Relaxed structures from a DFT study of Si substituting for Co at the coincidence interface of B20 CoSi(001) with bcc Ta(110)

They can include metastable forms and reference structures, such as a clean host or a free molecule. Learned potentials proposed many of the starting structures, and made any amorphous part.

A periodic cell (Co71Si73Ta60), relaxed in r2SCAN with the first 39 atoms held:
204
Lattice="8.7644 0 0 -4.3822 13.1466 0 -0.8282 -0.6811 22.8936" pbc="T T T"
Ta 6.814 1.23 19.333
Ta 3.39 11.872 19.344
Ta 4.036 1.223 19.433
Ta 3.067 3.836 19.439
Ta -1.591 9.248 19.395
Ta 0.177 3.867 19.543
Ta 2.211 6.533 19.49
Ta -0.606 6.578 19.518
Ta 4.35 9.303 19.473
Ta -2.513 11.923 19.539
Ta 1.364 9.167 19.638
Ta 0.454 11.748 19.551
Ta 1.081 1.313 19.651
Ta 6.048 3.891 19.733
Ta 5.11 6.6 19.804
Co 3.717 -0.098 21.542
Co -0.499 -0.012 21.451
Si -1.279 2.252 21.52
Si 2.817 10.682 21.502
Si -1.36 10.786 21.539
Si 2.891 2.192 21.569
Co 3.928 4.419 21.622
Co 3.657 8.494 21.63
Co -0.564 8.584 21.593
Co -0.596 4.449 21.699
Si 6.008 -0.083 21.807
Si -1.608 6.481 21.771
Si 2.978 6.429 21.852
Si -2.849 8.643 21.866
Si 1.578 -0.127 22.225
Co 5.139 2.089 22.169
Si 1.641 4.307 22.166
Co -3.723 10.828 22.197
Co 0.769 2.182 22.435
Si 5.997 4.259 22.443
Co 0.708 6.452 22.447
Si 1.542 8.58 22.363
Co 0.722 10.879 22.38
Co 5.092 6.525 22.614
Co 8.109 1.846 0.709
Co -0.678 10.575 0.746
Si -4.161 12.854 0.737
Co 3.762 1.863 0.767
Co 3.747 10.607 0.789
Si 0.235 12.839 0.825
Si 0.241 4.086 0.911
Si 4.656 4.052 0.86
Co 3.738 6.157 0.941
Si 0.209 8.454 0.904
Co -0.648 6.237 0.955
Si 4.611 8.469 0.978
Si 1.599 1.876 1.621
Si 5.998 1.861 1.551
Si -2.792 10.644 1.577
Si 1.585 10.655 1.634
Co -1.926 12.783 1.648
Co 6.845 4 1.746
Si 1.595 6.243 1.713
Co 2.493 12.786 1.688
Co 2.497 4.002 1.758
Si 5.981 6.253 1.78
Co -1.897 8.408 1.816
Co 2.454 8.398 1.762
Co 0.281 0.564 2.941
Co 4.669 0.568 2.952
Si -0.585 2.683 3.036
Si 3.807 2.689 3.049
Co 0.279 9.345 3.014
Co 4.664 9.35 3.034
Si -0.601 11.477 2.997
Si 3.795 11.486 3.011
Co 0.287 4.92 3.059
Co 4.669 4.907 3.054
Si -0.588 7.085 3.124
Si 3.781 7.073 3.107
Si 2.427 0.52 3.817
Si 6.812 0.522 3.82
Co 1.55 2.738 3.918
Co 5.94 2.737 3.918
Si 2.432 4.865 3.908
Si 6.812 4.862 3.913
Si -1.965 9.282 3.883
Si 2.411 9.277 3.868
Co -2.83 11.532 3.873
Co 1.543 11.53 3.881
Co 1.556 7.111 3.957
Co 5.926 7.111 3.97
Co -0.642 1.828 5.203
Co 3.74 1.831 5.194
Co -0.64 6.186 5.234
Co 3.745 6.19 5.24
Si 0.232 8.44 5.244
Si 4.607 8.446 5.24
Co -0.625 10.612 5.16
Co 3.732 10.61 5.154
Si -4.147 12.846 5.204
Si 0.235 12.857 5.202
Si 0.241 4.047 5.289
Si 4.616 4.048 5.297
Si -2.776 10.641 5.983
Si 1.601 10.641 6.024
Si 1.609 1.883 6.081
Si 5.976 1.887 6.055
Si 1.612 6.231 6.094
Si 5.98 6.234 6.114
Co -1.903 8.361 6.093
Co 2.48 8.392 6.095
Co -1.902 12.818 6.058
Co 2.465 12.771 6.073
Co 2.478 3.99 6.177
Co 6.857 4.01 6.163
Co 0.316 9.315 7.341
Co 4.666 9.338 7.315
Co 0.279 0.559 7.357
Co 4.658 0.571 7.368
Co 0.291 4.93 7.431
Si 3.765 11.439 7.402
Si -0.54 11.508 7.353
Si -0.558 2.73 7.507
Co 4.683 4.925 7.45
Si -0.607 7.02 7.499
Si 3.827 7.1 7.484
Si 3.768 2.678 7.558
Si 6.808 0.557 8.138
Si -1.959 9.237 8.148
Co -2.824 11.492 8.119
Si 2.464 9.267 8.196
Si 2.467 0.504 8.251
Co 5.929 2.704 8.327
Si -1.928 4.886 8.337
Si 2.416 4.864 8.335
Co 1.57 7.082 8.284
Co 1.539 2.739 8.423
Co 5.942 7.147 8.369
Co 1.563 11.613 8.396
Co -0.655 10.576 9.382
Si -4.073 12.779 9.499
Co -0.669 1.718 9.603
Co 3.779 6.213 9.608
Si 0.192 8.341 9.583
Co 3.69 10.564 9.637
Co 3.723 1.721 9.805
Si 4.613 4.009 9.779
Co -0.608 6.129 9.832
Si -2.778 10.524 10.111
Si 0.153 12.708 10.133
Si 0.277 3.982 10.256
Co 2.382 8.431 10.319
Si 4.632 8.447 10.321
Si 1.296 10.322 10.309
Co -2.058 12.571 10.335
Si 6.028 1.789 10.449
Co -1.841 8.512 10.448
Si 1.481 1.638 10.483
Co 6.744 3.958 10.468
Si 5.926 6.23 10.474
Si 1.722 6.294 10.488
Si 2.593 12.397 10.465
Co 2.547 4.028 10.561
Ta -0.651 10.567 12.219
Ta 0.062 0 12.264
Ta 0.326 7.893 12.325
Ta -0.831 2.578 12.448
Ta 4.131 5.288 12.363
Ta 2.999 0.144 12.495
Ta 5.813 0.114 12.515
Ta 4.933 2.783 12.523
Ta -3.53 10.414 12.474
Ta 2.42 10.479 12.485
Ta -1.654 5.212 12.586
Ta -2.644 7.798 12.645
Ta 3.239 7.813 12.568
Ta 2.078 2.735 12.667
Ta 1.116 5.241 12.678
Ta 0.448 11.802 14.745
Ta 1.03 1.284 14.786
Ta 6.88 1.33 14.815
Ta -1.543 9.24 14.8
Ta 1.343 9.178 14.779
Ta -2.457 11.825 14.761
Ta 3.399 11.837 14.774
Ta 3.979 1.324 14.855
Ta 0.14 3.931 14.911
Ta 3.132 3.986 14.914
Ta 6.012 3.954 14.908
Ta -0.694 6.603 14.871
Ta 2.196 6.583 14.925
Ta 5.12 6.555 14.909
Ta 4.267 9.206 14.854
Ta 0.055 0.002 17.107
Ta 2.943 -0.04 17.122
Ta 5.835 -0.031 17.077
Ta -3.447 10.518 17.133
Ta -0.534 10.527 17.102
Ta 2.357 10.488 17.132
Ta -0.865 2.605 17.153
Ta 2.049 2.584 17.18
Ta 5 2.651 17.217
Ta 1.186 5.263 17.199
Ta -2.606 7.855 17.207
Ta 0.328 7.916 17.198
Ta 3.248 7.893 17.211
Ta -1.724 5.233 17.269
Ta 4.151 5.296 17.274

A periodic cell (Co71Si73Ta60), relaxed in r2SCAN with the first 39 atoms held:
204
Lattice="8.7644 0 0 -4.3822 13.1466 0 -0.8282 -0.6811 22.8936" pbc="T T T"
Ta 6.814 1.23 19.333
Ta 3.39 11.872 19.344
Ta 4.036 1.223 19.433
Ta 3.067 3.836 19.439
Ta -1.591 9.248 19.395
Ta 0.177 3.867 19.543
Ta 2.211 6.533 19.49
Ta -0.606 6.578 19.518
Ta 4.35 9.303 19.473
Ta -2.513 11.923 19.539
Ta 1.364 9.167 19.638
Ta 0.454 11.748 19.551
Ta 1.081 1.313 19.651
Ta 6.048 3.891 19.733
Ta 5.11 6.6 19.804
Co 3.717 -0.098 21.542
Co -0.499 -0.012 21.451
Si -1.279 2.252 21.52
Si 2.817 10.682 21.502
Si -1.36 10.786 21.539
Si 2.891 2.192 21.569
Co 3.928 4.419 21.622
Co 3.657 8.494 21.63
Co -0.564 8.584 21.593
Co -0.596 4.449 21.699
Si 6.008 -0.083 21.807
Si -1.608 6.481 21.771
Si 2.978 6.429 21.852
Si -2.849 8.643 21.866
Si 1.578 -0.127 22.225
Co 5.139 2.089 22.169
Si 1.641 4.307 22.166
Co -3.723 10.828 22.197
Co 0.769 2.182 22.435
Si 5.997 4.259 22.443
Co 0.708 6.452 22.447
Si 1.542 8.58 22.363
Co 0.722 10.879 22.38
Co 5.092 6.525 22.614
Co 8.108 1.861 0.704
Co -0.682 10.581 0.743
Si -4.164 12.863 0.728
Co 3.762 1.877 0.761
Co 3.745 10.615 0.785
Si 0.234 12.849 0.815
Si 0.242 4.103 0.907
Si 4.656 4.069 0.855
Co 3.736 6.173 0.943
Si 0.207 8.463 0.903
Co -0.652 6.251 0.954
Si 4.61 8.478 0.976
Si 5.998 1.883 1.541
Si 1.6 1.897 1.612
Si -2.796 10.657 1.573
Si 1.584 10.666 1.628
Co -1.929 12.797 1.634
Co 2.494 4.03 1.748
Co 6.843 4.028 1.743
Si 1.593 6.268 1.714
Co 2.491 12.802 1.674
Si 5.98 6.278 1.783
Co -1.901 8.426 1.814
Co 2.451 8.416 1.76
Co 0.276 0.587 2.917
Co 4.665 0.592 2.93
Si -0.587 2.713 3.013
Si 3.807 2.72 3.025
Co 4.664 4.94 3.048
Co 0.276 9.364 3.009
Co 4.658 9.368 3.031
Si -0.609 11.494 2.98
Si 3.791 11.505 2.999
Co 0.282 4.955 3.051
Si -0.591 7.115 3.127
Si 3.78 7.104 3.112
Si 2.42 0.547 3.789
Si 6.808 0.554 3.797
Co 1.545 2.783 3.889
Co 5.936 2.779 3.892
Si 2.431 4.912 3.897
Si 6.811 4.909 3.906
Si -1.976 9.309 3.882
Si 2.411 9.301 3.87
Co 1.54 11.549 3.858
Co -2.838 11.555 3.858
Co 1.551 7.15 3.963
Co 5.923 7.154 3.977
Co -0.643 10.635 5.137
Co 3.739 10.642 5.146
Co -0.64 1.88 5.163
Co 3.731 1.871 5.152
Co -0.647 6.239 5.248
Co 3.739 6.24 5.248
Si -4.155 12.884 5.175
Si 0.231 12.886 5.151
Si 0.241 4.11 5.276
Si 4.613 4.093 5.279
Si 0.222 8.476 5.258
Si 4.605 8.487 5.263
Si 1.593 1.937 6.022
Si 5.99 1.942 6.022
Si -2.79 10.685 5.996
Si 1.596 10.674 5.99
Co 2.469 12.83 6.025
Co -1.912 12.851 6.016
Co 2.463 4.06 6.144
Co 6.854 4.083 6.144
Si 1.606 6.296 6.117
Si 5.981 6.304 6.128
Co -1.911 8.423 6.133
Co 2.473 8.437 6.116
Co 0.27 0.618 7.307
Co 4.645 0.624 7.286
Si -0.591 11.521 7.303
Si -0.574 2.781 7.433
Co 0.285 5.002 7.445
Co 4.675 4.989 7.424
Co 0.297 9.363 7.35
Co 4.666 9.392 7.357
Si 3.779 11.5 7.392
Si 3.747 2.716 7.482
Si 3.812 7.159 7.51
Si -0.607 7.113 7.554
Si 2.456 0.646 8.144
Si 6.781 0.572 8.137
Si -1.987 9.324 8.224
Si 2.458 9.355 8.228
Co -2.828 11.594 8.159
Co 1.565 11.559 8.151
Co 5.91 2.781 8.263
Si -1.923 4.949 8.329
Si 2.416 4.907 8.331
Co 1.559 7.176 8.342
Co 1.527 2.793 8.351
Co 5.928 7.214 8.412
Co -0.649 10.691 9.393
Si 4.635 -0.252 9.49
Co -0.675 1.841 9.501
Si -4.152 12.841 9.517
Co 3.749 6.246 9.637
Si 4.644 4.112 9.677
Si 0.225 8.538 9.69
Co 3.777 10.64 9.667
Co -0.602 6.197 9.86
Si 0.275 4.049 10.113
Co 2.508 -0.264 10.223
Si 4.656 8.54 10.231
Si 1.403 10.741 10.283
Si -2.705 10.772 10.264
Co 2.468 12.77 10.296
Si 6.062 1.774 10.408
Co 2.355 8.621 10.39
Si 1.279 1.72 10.493
Co 2.626 3.821 10.505
Co 6.72 3.956 10.454
Si 5.918 6.248 10.491
Si 1.723 6.413 10.511
Co -1.834 8.61 10.501
Si 3.646 1.703 10.747
Ta -0.588 10.442 12.245
Ta 0.052 -0.19 12.265
Ta -0.79 2.48 12.394
Ta 4.165 5.2 12.377
Ta 0.332 7.804 12.394
Ta 5.848 -0.024 12.5
Ta 3.256 7.719 12.518
Ta 2.449 10.407 12.51
Ta 2.95 -0.027 12.63
Ta 5.026 2.691 12.608
Ta 1.164 5.147 12.606
Ta -1.616 5.153 12.58
Ta -2.605 7.725 12.648
Ta -3.518 10.275 12.553
Ta 2.088 2.611 12.748
Ta 1.027 1.211 14.841
Ta 6.907 1.264 14.812
Ta -1.521 9.15 14.823
Ta 1.366 9.108 14.803
Ta -2.463 11.735 14.815
Ta 0.461 11.718 14.767
Ta 3.394 11.779 14.767
Ta 4.012 1.255 14.906
Ta 0.18 3.876 14.891
Ta 3.151 3.94 14.946
Ta 6.057 3.905 14.921
Ta -0.674 6.526 14.886
Ta 2.217 6.519 14.902
Ta 5.137 6.486 14.897
Ta 4.264 9.126 14.867
Ta 2.951 -0.074 17.143
Ta 5.845 -0.065 17.088
Ta 0.055 -0.028 17.114
Ta -3.444 10.482 17.145
Ta -0.521 10.489 17.119
Ta 2.366 10.454 17.142
Ta -0.849 2.575 17.151
Ta 2.059 2.557 17.197
Ta 5.012 2.622 17.225
Ta 1.2 5.233 17.194
Ta -2.606 7.816 17.209
Ta 0.334 7.879 17.201
Ta 3.252 7.855 17.215
Ta -1.705 5.199 17.275
Ta 4.162 5.268 17.275

A periodic cell (Co71Si73Ta60), relaxed in r2SCAN with the first 39 atoms held:
204
Lattice="8.7644 0 0 -4.3822 13.1466 0 -0.8282 -0.6811 22.8936" pbc="T T T"
Ta 6.814 1.23 19.333
Ta 3.39 11.872 19.344
Ta 4.036 1.223 19.433
Ta 3.067 3.836 19.439
Ta -1.591 9.248 19.395
Ta 0.177 3.867 19.543
Ta 2.211 6.533 19.49
Ta -0.606 6.578 19.518
Ta 4.35 9.303 19.473
Ta -2.513 11.923 19.539
Ta 1.364 9.167 19.638
Ta 0.454 11.748 19.551
Ta 1.081 1.313 19.651
Ta 6.048 3.891 19.733
Ta 5.11 6.6 19.804
Co 3.717 -0.098 21.542
Co -0.499 -0.012 21.451
Si -1.279 2.252 21.52
Si 2.817 10.682 21.502
Si -1.36 10.786 21.539
Si 2.891 2.192 21.569
Co 3.928 4.419 21.622
Co 3.657 8.494 21.63
Co -0.564 8.584 21.593
Co -0.596 4.449 21.699
Si 6.008 -0.083 21.807
Si -1.608 6.481 21.771
Si 2.978 6.429 21.852
Si -2.849 8.643 21.866
Si 1.578 -0.127 22.225
Co 5.139 2.089 22.169
Si 1.641 4.307 22.166
Co -3.723 10.828 22.197
Co 0.769 2.182 22.435
Si 5.997 4.259 22.443
Co 0.708 6.452 22.447
Si 1.542 8.58 22.363
Co 0.722 10.879 22.38
Co 5.092 6.525 22.614
Co 8.107 1.854 0.706
Co -0.681 10.578 0.743
Si -4.163 12.86 0.731
Co 3.761 1.87 0.765
Co 3.744 10.613 0.784
Si 0.234 12.845 0.821
Si 0.24 4.093 0.911
Si 4.655 4.058 0.859
Co 3.735 6.161 0.94
Si 0.205 8.457 0.9
Co -0.651 6.242 0.954
Si 4.608 8.471 0.972
Si 5.996 1.873 1.549
Si 1.599 1.888 1.618
Si -2.795 10.651 1.57
Si 1.582 10.662 1.628
Co -1.929 12.793 1.639
Co 6.843 4.011 1.746
Si 1.592 6.25 1.712
Co 2.489 12.799 1.677
Co 2.495 4.013 1.756
Si 5.98 6.259 1.78
Co -1.901 8.413 1.81
Co 2.45 8.403 1.756
Co 0.277 0.579 2.928
Co 4.663 0.583 2.943
Si -0.588 2.698 3.032
Si 3.804 2.703 3.047
Co 0.273 9.351 3.004
Co 4.66 9.357 3.02
Si -0.609 11.488 2.982
Si 3.792 11.5 2.992
Co 0.283 4.934 3.058
Co 4.666 4.919 3.053
Si -0.592 7.095 3.124
Si 3.776 7.08 3.104
Si 2.422 0.538 3.806
Si 6.808 0.542 3.81
Co 1.547 2.759 3.912
Co 5.935 2.756 3.916
Si 2.428 4.883 3.908
Si 6.811 4.877 3.916
Si -1.976 9.289 3.876
Si 2.402 9.284 3.857
Co -2.836 11.549 3.856
Co 1.531 11.548 3.86
Co 1.55 7.125 3.956
Co 5.924 7.119 3.967
Co -0.643 10.623 5.131
Co 3.719 10.627 5.112
Co -0.64 1.855 5.191
Co 3.732 1.851 5.192
Co -0.645 6.212 5.241
Co 3.737 6.206 5.24
Si 0.221 8.455 5.244
Si 4.594 8.456 5.214
Si -4.158 12.862 5.187
Si 0.231 12.878 5.189
Si 0.24 4.075 5.292
Si 4.615 4.067 5.298
Si -2.787 10.667 5.971
Si 1.582 10.661 5.985
Co -1.917 12.838 6.043
Co 2.463 12.812 6.035
Si 1.6 1.914 6.068
Si 5.986 1.902 6.059
Si 1.606 6.269 6.111
Si 5.98 6.257 6.118
Co -1.914 8.374 6.106
Co 2.472 8.41 6.092
Co 2.471 4.027 6.179
Co 6.857 4.032 6.163
Co 4.65 9.362 7.247
Co 0.275 0.58 7.333
Co 0.29 9.338 7.329
Si -0.596 11.507 7.307
Co 4.643 0.601 7.356
Co 0.291 4.968 7.442
Co 4.688 4.955 7.447
Si 3.737 11.432 7.373
Si -0.568 2.743 7.497
Si 3.769 2.716 7.54
Si -0.592 7.08 7.539
Si 3.82 7.141 7.495
Co -2.863 11.509 8.136
Si 2.443 0.545 8.21
Si 6.806 0.5 8.184
Si -2.021 9.28 8.174
Si 2.482 9.403 8.185
Co 1.509 11.553 8.181
Co 5.93 2.719 8.32
Si -1.914 4.903 8.337
Si 2.406 4.912 8.34
Co 1.587 7.169 8.322
Co 1.541 2.771 8.403
Co 5.933 7.172 8.388
Co -0.653 10.611 9.357
Si -4.119 12.811 9.504
Co -0.633 1.771 9.583
Co 3.802 6.216 9.616
Si 0.262 8.477 9.648
Si 0.234 12.814 9.737
Co 3.733 1.776 9.774
Si 4.625 4.017 9.766
Co -0.567 6.166 9.839
Si 0.289 3.998 10.227
Si -2.69 10.592 10.224
Co 2.484 8.685 10.318
Si 1.303 10.637 10.328
Co -1.985 12.639 10.266
Co 2.558 12.586 10.305
Si 6.059 1.708 10.418
Si 4.715 8.256 10.379
Si 1.486 1.644 10.464
Co 6.755 3.934 10.459
Co 2.554 4.054 10.545
Si 5.988 6.17 10.478
Si 1.771 6.42 10.506
Co -1.819 8.546 10.451
Si 3.726 10.654 10.583
Ta 0.066 -0.117 12.289
Ta -0.636 10.523 12.258
Ta -0.798 2.511 12.418
Ta 4.166 5.255 12.356
Ta 0.335 7.859 12.355
Ta 5.82 0.025 12.486
Ta 2.989 0.1 12.474
Ta 4.976 2.724 12.49
Ta 2.115 2.705 12.648
Ta -1.602 5.156 12.585
Ta 1.171 5.223 12.638
Ta 3.256 7.778 12.582
Ta -3.467 10.36 12.627
Ta 2.312 10.444 12.646
Ta -2.603 7.737 12.662
Ta 1.04 1.275 14.78
Ta 4.006 1.3 14.813
Ta 6.895 1.302 14.795
Ta -1.54 9.2 14.847
Ta -2.448 11.816 14.8
Ta 0.447 11.774 14.778
Ta 3.4 11.828 14.812
Ta 0.166 3.9 14.892
Ta 6.037 3.915 14.892
Ta 3.151 3.95 14.897
Ta 2.224 6.54 14.922
Ta 5.142 6.506 14.913
Ta -0.675 6.554 14.874
Ta 1.333 9.13 14.851
Ta 4.266 9.156 14.914
Ta 0.065 0.004 17.112
Ta 2.952 -0.039 17.119
Ta 5.842 -0.032 17.079
Ta -0.857 2.594 17.145
Ta -0.537 10.52 17.128
Ta 2.06 2.577 17.174
Ta 5.007 2.637 17.204
Ta 1.199 5.239 17.197
Ta -2.604 7.827 17.218
Ta 0.325 7.892 17.206
Ta 3.251 7.865 17.222
Ta -3.444 10.508 17.162
Ta 2.356 10.476 17.165
Ta -1.71 5.206 17.269
Ta 4.162 5.269 17.271

A periodic cell (Co71Si73Ta60), relaxed in r2SCAN with the first 39 atoms held:
204
Lattice="8.7644 0 0 -4.3822 13.1466 0 -0.8282 -0.6811 22.8936" pbc="T T T"
Ta 6.814 1.23 19.333
Ta 3.39 11.872 19.344
Ta 4.036 1.223 19.433
Ta 3.067 3.836 19.439
Ta -1.591 9.248 19.395
Ta 0.177 3.867 19.543
Ta 2.211 6.533 19.49
Ta -0.606 6.578 19.518
Ta 4.35 9.303 19.473
Ta -2.513 11.923 19.539
Ta 1.364 9.167 19.638
Ta 0.454 11.748 19.551
Ta 1.081 1.313 19.651
Ta 6.048 3.891 19.733
Ta 5.11 6.6 19.804
Co 3.717 -0.098 21.542
Co -0.499 -0.012 21.451
Si -1.279 2.252 21.52
Si 2.817 10.682 21.502
Si -1.36 10.786 21.539
Si 2.891 2.192 21.569
Co 3.928 4.419 21.622
Co 3.657 8.494 21.63
Co -0.564 8.584 21.593
Co -0.596 4.449 21.699
Si 6.008 -0.083 21.807
Si -1.608 6.481 21.771
Si 2.978 6.429 21.852
Si -2.849 8.643 21.866
Si 1.578 -0.127 22.225
Co 5.139 2.089 22.169
Si 1.641 4.307 22.166
Co -3.723 10.828 22.197
Co 0.769 2.182 22.435
Si 5.997 4.259 22.443
Co 0.708 6.452 22.447
Si 1.542 8.58 22.363
Co 0.722 10.879 22.38
Co 5.092 6.525 22.614
Co 8.104 1.859 0.709
Co -0.685 10.584 0.747
Si -4.166 12.863 0.735
Co 3.758 1.874 0.767
Co 3.741 10.617 0.79
Si 0.231 12.849 0.823
Si 0.237 4.098 0.911
Si 4.652 4.065 0.859
Co 3.731 6.17 0.944
Si 0.202 8.463 0.904
Co -0.656 6.249 0.956
Si 4.606 8.478 0.977
Si 1.595 1.893 1.619
Si 5.993 1.879 1.551
Si -2.8 10.66 1.577
Si 1.578 10.67 1.634
Co -1.933 12.8 1.646
Si 1.586 6.263 1.714
Co 2.485 12.803 1.686
Co 2.49 4.023 1.755
Co 6.838 4.021 1.75
Si 5.974 6.272 1.785
Co -1.908 8.426 1.817
Co 2.445 8.416 1.763
Co 0.271 0.589 2.934
Co 4.658 0.593 2.949
Si -0.596 2.708 3.03
Si 3.798 2.714 3.044
Co 0.265 9.367 3.011
Co 4.65 9.37 3.034
Si -0.614 11.5 2.993
Si 3.784 11.508 3.01
Co 0.271 4.948 3.057
Co 4.656 4.934 3.056
Si -0.602 7.112 3.127
Si 3.771 7.1 3.112
Si 2.416 0.549 3.811
Si 6.802 0.553 3.817
Co 1.538 2.773 3.906
Co 5.928 2.769 3.918
Si 2.419 4.904 3.898
Si 6.799 4.897 3.916
Si -1.983 9.311 3.883
Si 2.398 9.307 3.869
Co -2.845 11.562 3.871
Co 1.528 11.559 3.876
Co 1.54 7.149 3.956
Co 5.911 7.146 3.98
Co -0.649 1.874 5.196
Co 3.727 1.868 5.194
Co -0.662 6.234 5.247
Co -0.654 10.646 5.152
Co 3.72 10.643 5.153
Si -4.161 12.883 5.201
Si 0.225 12.894 5.199
Si 0.217 4.093 5.282
Si 4.606 4.086 5.286
Co 3.72 6.229 5.252
Si 0.208 8.483 5.25
Si 4.587 8.482 5.254
Si -2.801 10.68 5.991
Si 1.58 10.683 6.01
Si 1.589 1.926 6.05
Si 5.974 1.92 6.061
Co 2.45 4.032 6.148
Si 1.569 6.299 6.088
Si 5.965 6.287 6.129
Co -1.927 8.411 6.117
Co 2.457 8.437 6.107
Co 2.461 12.836 6.056
Co -1.923 12.864 6.059
Co 6.838 4.058 6.166
Co 0.284 0.629 7.349
Co 0.277 9.362 7.347
Co 4.648 9.382 7.341
Si -0.6 11.536 7.335
Co 4.616 0.625 7.372
Co 0.249 4.985 7.443
Co 4.65 4.974 7.438
Si 3.749 11.489 7.397
Si 3.746 2.734 7.526
Si -0.572 2.771 7.491
Si -0.63 7.107 7.54
Si 3.804 7.168 7.51
Co -2.858 11.55 8.136
Si 2.426 0.599 8.241
Si 6.79 0.555 8.185
Si 2.401 5.013 8.184
Si -1.994 9.296 8.199
Si 2.43 9.355 8.213
Co 1.525 11.589 8.194
Co 5.91 2.736 8.31
Si -1.949 4.936 8.341
Co 1.544 7.183 8.307
Co 5.902 7.198 8.412
Co 1.54 2.908 8.521
Co -0.663 10.656 9.393
Si -4.167 12.8 9.525
Co -0.647 1.816 9.579
Co 3.75 10.604 9.634
Si 4.687 4.09 9.679
Co 3.676 6.173 9.651
Si 0.204 8.533 9.685
Si 4.589 -0.288 9.753
Co -0.664 6.221 9.835
Co 3.629 1.927 9.858
Si 0.121 4.06 10.106
Si -2.764 10.646 10.196
Si 4.625 8.514 10.289
Si 1.401 10.702 10.287
Co -1.988 12.684 10.268
Co 2.504 12.722 10.332
Si 6.021 1.73 10.421
Co 2.349 8.619 10.381
Si 2.53 3.964 10.534
Co 6.685 3.961 10.491
Si 5.885 6.266 10.502
Si 1.62 6.524 10.491
Co -1.855 8.58 10.492
Si 1.381 1.571 10.559
Ta -0.595 10.482 12.228
Ta 0.07 -0.193 12.299
Ta -0.761 2.468 12.366
Ta 4.224 5.181 12.386
Ta 0.313 7.825 12.411
Ta 3.043 0.04 12.487
Ta 5.882 -0.028 12.492
Ta 1.178 5.133 12.524
Ta 3.259 7.698 12.525
Ta -3.501 10.294 12.55
Ta 2.459 10.388 12.513
Ta 5.038 2.664 12.557
Ta -1.601 5.147 12.585
Ta 2.188 2.61 12.715
Ta -2.607 7.728 12.66
Ta 1.067 1.218 14.827
Ta 4.038 1.248 14.845
Ta 6.941 1.27 14.796
Ta 1.375 9.104 14.803
Ta -1.516 9.165 14.82
Ta 0.476 11.718 14.759
Ta -2.435 11.762 14.783
Ta 3.412 11.778 14.767
Ta 0.204 3.867 14.86
Ta 3.179 3.91 14.919
Ta 6.072 3.891 14.907
Ta -0.666 6.522 14.889
Ta 2.223 6.502 14.892
Ta 5.152 6.475 14.905
Ta 4.276 9.124 14.865
Ta 2.964 -0.07 17.123
Ta 5.855 -0.059 17.078
Ta 0.074 -0.024 17.108
Ta -0.833 2.577 17.141
Ta -3.438 10.484 17.139
Ta -0.52 10.494 17.112
Ta 2.371 10.453 17.143
Ta 2.076 2.557 17.178
Ta 5.028 2.615 17.216
Ta 1.206 5.227 17.182
Ta -2.607 7.815 17.215
Ta 3.256 7.85 17.214
Ta 0.337 7.878 17.197
Ta -1.699 5.196 17.267
Ta 4.164 5.258 17.263
